Relaxed point defects in Al4GeSb2Te (I-42m)

Each is one defect in a periodic cell, named by the atoms that it adds and removes. Nearby atoms may have rearranged, and its site needn't be the most stable one. Unless it was free, the lattice is the bulk crystal's, which may come from another functional.

Si in place of one Al atom (Al23Ge6Sb12SiTe6, charge -1), loosely relaxed in r2SCAN+rVV10:
48
Lattice="3.0319 -9.0957 -6.0613 3.0319 9.0957 -6.0613 9.0957 -3.0319 6.0613" pbc="T T T"
Si 6.644 0.571 -9.876
Sb 6.091 -3.046 -9.075
Sb 9.08 -0.028 -9.128
Sb 6.041 3.005 -9.121
Al 4.511 -4.459 -7.481
Al 7.763 -1.681 -7.532
Al 4.373 1.704 -7.513
Ge 3.063 -3.021 -6.091
Te 6.068 0.013 -6.108
Te 12.105 0.005 -6.072
Te 6.029 -6.113 -5.993
Ge 9.12 -3.062 -6.041
Al 7.675 -4.47 -4.664
Al 4.437 -1.618 -4.602
Al 10.477 -1.649 -4.58
Al 7.687 1.639 -4.603
Al 4.414 4.421 -4.579
Al 13.894 -4.296 -4.495
Sb 9.085 -6.062 -3.056
Sb 6.079 -3.042 -3.067
Sb 12.108 -2.996 -3.011
Sb 3.072 0.03 -3.036
Sb 9.102 0.016 -3.047
Sb 6.073 3.042 -3.04
Al 10.753 -10.694 -1.469
Al 7.424 -7.44 -1.509
Al 4.697 -4.703 -1.518
Al 10.739 -4.683 -1.494
Al 1.443 -1.372 -1.485
Al 7.449 -1.38 -1.501
Al 10.711 1.422 -1.452
Al 7.476 4.667 -1.467
Al 4.647 1.478 -1.431
Ge 0.083 0.07 -0.054
Ge 6.067 -6.062 0.001
Te 3.047 -3.056 -0.024
Te 9.094 -3.027 -0.007
Ge 6.076 0.028 -0.034
Ge 12.075 0.024 0.032
Te 9.117 3.069 0.027
Al 10.754 -7.44 1.435
Al 4.694 -1.38 1.43
Al 7.471 1.407 1.448
Al 7.465 -4.666 1.478
Al 10.713 -1.378 1.509
Sb 9.119 -6.06 3.038
Sb 6.078 -3.012 3.034
Sb 9.097 0.049 3.049

Si in place of one Al atom (Al23Ge6Sb12SiTe6, atomic moments summing to 0.4 μB), relaxed in r2SCAN+rVV10:
48
Lattice="3.0319 -9.0957 -6.0613 3.0319 9.0957 -6.0613 9.0957 -3.0319 6.0613" pbc="T T T"
Ge 6.038 -0.014 -12.067
Sb 6.054 -3.046 -9.098
Sb 9 -0.024 -9.105
Sb 6.003 2.947 -9.071
Al 4.439 -4.431 -7.529
Al 7.669 -1.674 -7.513
Al 4.36 1.597 -7.484
Te 6.154 -6.009 -6.144
Ge 3.032 -3.053 -6.058
Ge 9.117 -3.013 -6.061
Te 12.093 0.009 -6.064
Te 6.061 6.024 -6.072
Te 6.044 -0.022 -6.043
Si 4.361 -7.721 -4.56
Al 7.718 -4.414 -4.625
Al 4.399 -1.66 -4.567
Al 10.482 -1.636 -4.57
Al 7.715 1.628 -4.6
Al 4.411 4.399 -4.579
Al 13.743 -4.438 -4.55
Sb 9.077 -6.077 -3.054
Sb 6.088 3.026 -3.054
Sb 6.057 -3.065 -3.043
Sb 12.092 -3.057 -3.011
Sb 3.031 -0.003 -3.011
Sb 9.08 -0.011 -3.019
Sb 12.128 3.031 -3.006
Al 7.417 -7.453 -1.514
Al 4.672 -4.723 -1.499
Al 10.709 -4.714 -1.461
Al 7.428 -1.412 -1.469
Al 4.699 1.407 -1.491
Al 10.724 1.379 -1.461
Al 7.447 4.674 -1.474
Al 10.73 -10.72 -1.44
Al 1.398 -1.384 -1.438
Ge 6.069 -6.076 -0.006
Te 9.085 -3.048 0.005
Ge 6.046 -0.009 -0.004
Ge 12.09 -0.014 0.03
Te 9.076 3.018 -0.004
Al 10.733 -7.472 1.476
Al 7.445 -4.677 1.485
Al 4.64 -1.388 1.466
Al 10.712 -1.404 1.509
Al 7.443 1.37 1.471
Sb 6.061 -3.017 3.044
Sb 9.079 0 3.053

Si in place of one Al atom (Al63Ge16Sb32SiTe16, charge +1), relaxed in r2SCAN+rVV10:
128
Lattice="0 -12.1275 -12.1226 -12.1275 0 -12.1226 12.1275 0 -12.1226" pbc="T T T"
Al -1.658 -10.525 -31.774
Ge 3.021 -9.103 -30.292
Al -4.421 -10.495 -28.839
Al 1.636 -10.489 -28.818
Al -1.642 -7.707 -28.832
Sb -0.006 -9.095 -27.273
Sb 6.057 -9.1 -27.277
Sb 3.028 -6.069 -27.277
Al -7.442 -10.77 -25.734
Al -1.389 -10.744 -25.718
Al 4.67 -10.741 -25.719
Al -4.674 -7.456 -25.722
Al 1.386 -7.456 -25.718
Al -1.387 -4.677 -25.719
Te 9.077 -9.098 -24.25
Te 3.034 -3.049 -24.25
Ge -12.104 -12.105 -24.215
Te -9.146 -9.147 -24.227
Te -3.032 -9.097 -24.25
Te 3.029 -9.099 -24.249
Ge -0.005 -6.069 -24.245
Ge 6.06 -6.067 -24.24
Si -10.744 -10.739 -22.756
Al -4.666 -10.741 -22.775
Al 1.385 -10.741 -22.773
Al 7.431 -10.742 -22.772
Al -7.457 -7.456 -22.761
Al -1.389 -7.458 -22.772
Al 4.67 -7.459 -22.775
Al -4.684 -4.682 -22.774
Al 1.387 -4.693 -22.772
Al -1.394 -1.393 -22.734
Sb -9.127 -12.121 -21.244
Sb -12.126 -9.126 -21.241
Sb -6.064 -9.102 -21.221
Sb -0.002 -9.098 -21.216
Sb 6.056 -9.097 -21.212
Sb -3.039 -6.071 -21.221
Sb 3.031 -6.071 -21.213
Sb 9.102 -6.071 -21.21
Sb -0.008 -3.054 -21.214
Sb 6.056 -3.023 -21.209
Al -7.716 -10.46 -19.66
Al -1.646 -10.484 -19.662
Al 4.412 -10.488 -19.659
Al -10.464 -7.712 -19.661
Al -4.425 -7.71 -19.659
Al 1.64 -7.714 -19.66
Al 7.7 -7.71 -19.662
Al -7.714 -4.425 -19.659
Al -1.662 -4.435 -19.654
Al 4.415 -4.424 -19.662
Al -4.435 -1.661 -19.655
Al 1.603 -1.653 -19.654
Ge -3.039 -9.102 -18.187
Ge 3.029 -9.097 -18.183
Ge 9.1 -9.092 -18.189
Te -6.069 -6.068 -18.192
Te -0.005 -6.068 -18.192
Te 6.063 -6.063 -18.186
Ge -3.039 -3.037 -18.182
Ge 3.033 -3.024 -18.19
Ge 9.094 -3.032 -18.177
Te -0.006 -0.006 -18.179
Al -4.419 -10.484 -16.705
Al 1.639 -10.49 -16.722
Al -7.707 -7.705 -16.712
Al -1.657 -7.704 -16.722
Al 4.416 -7.708 -16.716
Al -10.484 -4.419 -16.705
Al -4.427 -4.427 -16.714
Al 1.633 -4.42 -16.718
Al 7.705 -4.421 -16.708
Al -7.704 -1.656 -16.721
Al -1.656 -1.656 -16.704
Al 4.418 -1.639 -16.711
Sb -0.005 -9.094 -15.171
Sb 6.058 -9.094 -15.154
Sb -3.036 -6.066 -15.156
Sb 3.03 -6.069 -15.153
Sb 9.095 -6.064 -15.153
Sb -6.065 -3.034 -15.157
Sb -0.002 -3.033 -15.154
Sb 6.061 -3.031 -15.155
Sb -3.034 -0.002 -15.153
Sb 3.029 -0.005 -15.15
Sb 9.11 -0.002 -15.136
Al -1.389 -10.702 -13.59
Al -4.689 -7.446 -13.608
Al 1.355 -7.444 -13.612
Al -7.444 -4.687 -13.608
Al -1.397 -4.675 -13.604
Al 4.669 -4.672 -13.601
Al -10.7 -1.389 -13.589
Al -4.674 -1.397 -13.603
Al 1.38 -1.389 -13.595
Al 7.447 -1.387 -13.597
Ge -0.006 -6.056 -12.123
Ge 6.051 -6.073 -12.133
Te -3.032 -3.033 -12.128
Te 3.027 -3.033 -12.129
Te 9.104 -3.022 -12.128
Ge -6.052 -0.003 -12.123
Ge -0.002 -0.001 -12.12
Ge 6.055 -0.005 -12.122
Al -1.405 -7.456 -10.685
Al -4.676 -4.674 -10.656
Al 1.381 -4.667 -10.653
Al -7.452 -1.401 -10.685
Al -1.389 -1.389 -10.653
Al 4.667 -1.392 -10.649
Sb 3.021 -6.062 -9.099
Sb -0.004 -3.031 -9.093
Sb 6.054 -3.04 -9.097
Sb -3.032 -0.002 -9.094
Sb 3.029 -0.001 -9.094
Sb 9.072 -0.008 -9.091
Al -1.645 -4.415 -7.535
Al -4.415 -1.641 -7.535
Al 1.643 -1.645 -7.54
Te -0.004 -6.071 -6.074
Ge 3.024 -3.036 -6.064
Te -6.073 -0.002 -6.074
Te -0.003 -0.003 -6.067
Te 6.059 -0.004 -6.069
Al -1.641 -1.64 -4.588
Sb -0.002 -3.015 -3.014
Sb 3.035 -0.004 -3.046

Si in place of one Al atom (Al23Ge6Sb12SiTe6, charge +1), relaxed in HSE06:
48
Lattice="3.0319 -9.0957 -6.0613 3.0319 9.0957 -6.0613 9.0957 -3.0319 6.0613" pbc="T T T"
Ge 6.079 0.014 -12.08
Sb 6.057 -3.068 -9.073
Sb 9.045 0.014 -9.12
Sb 6.076 2.983 -9.12
Al 4.383 -4.439 -7.53
Al 7.652 -1.641 -7.527
Al 4.417 1.592 -7.53
Ge 9.072 -3.034 -6.076
Te 12.089 -0.003 -6.065
Ge 3.049 3.028 -6.071
Te 6.073 6.04 -6.053
Te 6.001 -6.123 -6.008
Te 6.047 -0.014 -6.038
Ge 9.079 3.022 -6.022
Si 4.418 -7.707 -4.571
Al 7.687 -4.42 -4.565
Al 4.406 -1.661 -4.569
Al 10.453 -1.649 -4.573
Al 4.428 4.406 -4.572
Al 13.762 -4.434 -4.521
Al 7.683 1.628 -4.548
Sb 9.085 -6.067 -3.033
Sb 6.053 -3.036 -3.019
Sb 12.097 -3.04 -3.024
Sb 3.03 -0.006 -3.03
Sb 9.089 -0.007 -3.013
Sb 6.048 3.03 -2.999
Sb 12.135 3.038 -2.999
Sb 9.1 6.07 -2.998
Al 10.735 -10.699 -1.455
Al 7.428 -7.424 -1.477
Al 4.696 -4.691 -1.471
Al 10.71 -4.679 -1.463
Al 1.43 -1.394 -1.451
Al 7.454 -1.401 -1.463
Al 4.663 1.362 -1.465
Al 10.734 1.388 -1.467
Al 7.455 4.669 -1.461
Ge 12.11 -6.069 0.004
Te 9.09 -3.038 0.011
Ge 6.073 0.002 0.008
Te 9.114 3.045 0.009
Al 10.712 -7.462 1.465
Al 7.458 -4.667 1.499
Al 4.681 -1.397 1.469
Al 10.745 -1.401 1.471
Al 7.46 1.4 1.484
Sb 9.097 -0.009 3.018

Si in place of one Al atom (Al23Ge6Sb12SiTe6, atomic moments summing to 0.4 μB), relaxed in HSE06:
48
Lattice="3.0319 -9.0957 -6.0613 3.0319 9.0957 -6.0613 9.0957 -3.0319 6.0613" pbc="T T T"
Sb 6.056 -3.045 -9.102
Sb 8.988 -0.02 -9.105
Sb 6.008 2.928 -9.076
Al 4.451 -4.434 -7.533
Al 7.665 -1.673 -7.514
Al 4.365 1.59 -7.484
Te 6.152 -6.005 -6.14
Ge 9.118 -3.017 -6.061
Te 12.099 0.012 -6.06
Ge 9.097 3.02 -6.07
Te 6.066 6.026 -6.065
Ge 15.127 -3.047 -6.004
Te 6.047 -0.023 -6.038
Si 4.363 -7.726 -4.558
Al 7.714 -4.42 -4.623
Al 4.398 -1.658 -4.569
Al 10.484 -1.631 -4.571
Al 7.714 1.624 -4.595
Al 4.411 4.401 -4.578
Al 13.738 -4.442 -4.543
Sb 9.079 -6.08 -3.054
Sb 6.09 3.028 -3.062
Sb 6.055 -3.059 -3.05
Sb 12.091 -3.05 -3.015
Sb 3.033 -0.006 -3.008
Sb 9.08 -0.016 -3.018
Sb 12.129 3.036 -3.007
Sb 9.091 6.076 -3.018
Al 7.419 -7.457 -1.516
Al 4.667 -4.717 -1.507
Al 10.706 -4.706 -1.466
Al 7.433 -1.421 -1.469
Al 4.692 1.421 -1.494
Al 10.718 1.386 -1.465
Al 7.45 4.666 -1.476
Al 10.726 -10.713 -1.446
Al 1.405 -1.388 -1.436
Ge 12.126 -6.089 -0.002
Te 9.09 -3.046 0.015
Ge 6.043 -0.008 -0.01
Ge 12.087 -0.014 0.027
Te 9.076 3.018 0.004
Al 10.736 -7.476 1.484
Al 7.447 -4.674 1.485
Al 4.637 -1.384 1.472
Al 10.713 -1.406 1.516
Al 7.443 1.37 1.473
Sb 9.081 0.007 3.051

Si in place of one Al atom (Al23Ge6Sb12SiTe6, charge -1), loosely relaxed in HSE06:
48
Lattice="3.0319 -9.0957 -6.0613 3.0319 9.0957 -6.0613 9.0957 -3.0319 6.0613" pbc="T T T"
Si 6.656 0.586 -9.882
Sb 6.094 -3.032 -9.079
Sb 9.071 -0.025 -9.129
Sb 6.04 2.996 -9.119
Al 4.525 -4.463 -7.489
Al 7.758 -1.675 -7.532
Al 4.381 1.691 -7.514
Ge 3.066 -3.028 -6.096
Te 6.067 0.004 -6.103
Te 6.026 -6.119 -5.987
Ge 9.122 -3.054 -6.037
Al 7.674 -4.476 -4.667
Al 4.436 -1.618 -4.599
Al 10.484 -1.64 -4.576
Al 7.689 1.629 -4.604
Al 4.412 4.424 -4.575
Al 13.898 -4.287 -4.478
Sb 9.081 -6.068 -3.058
Sb 6.081 -3.041 -3.074
Sb 6.084 3.045 -3.054
Sb 12.112 -2.993 -3.01
Sb 3.074 0.028 -3.03
Sb 9.099 0.01 -3.039
Al 10.748 -10.694 -1.481
Al 7.429 -7.451 -1.512
Al 4.69 -4.694 -1.523
Al 10.734 -4.681 -1.497
Al 1.443 -1.378 -1.489
Al 7.446 -1.388 -1.496
Al 10.705 1.428 -1.452
Al 7.477 4.658 -1.461
Al 4.645 1.496 -1.441
Ge 0.074 0.066 -0.055
Te 9.087 -9.09 -0.006
Ge 6.064 -6.063 -0.007
Te 3.045 -3.052 -0.016
Te 9.101 -3.026 -0.002
Ge 6.063 0.032 -0.037
Ge 12.078 0.021 0.028
Te 9.116 3.066 0.032
Al 10.756 -7.443 1.444
Al 4.688 -1.382 1.438
Al 7.47 1.411 1.445
Al 7.464 -4.662 1.475
Al 10.714 -1.379 1.516
Sb 9.114 -6.057 3.033
Sb 6.07 -3.021 3.034
Sb 9.096 0.053 3.047
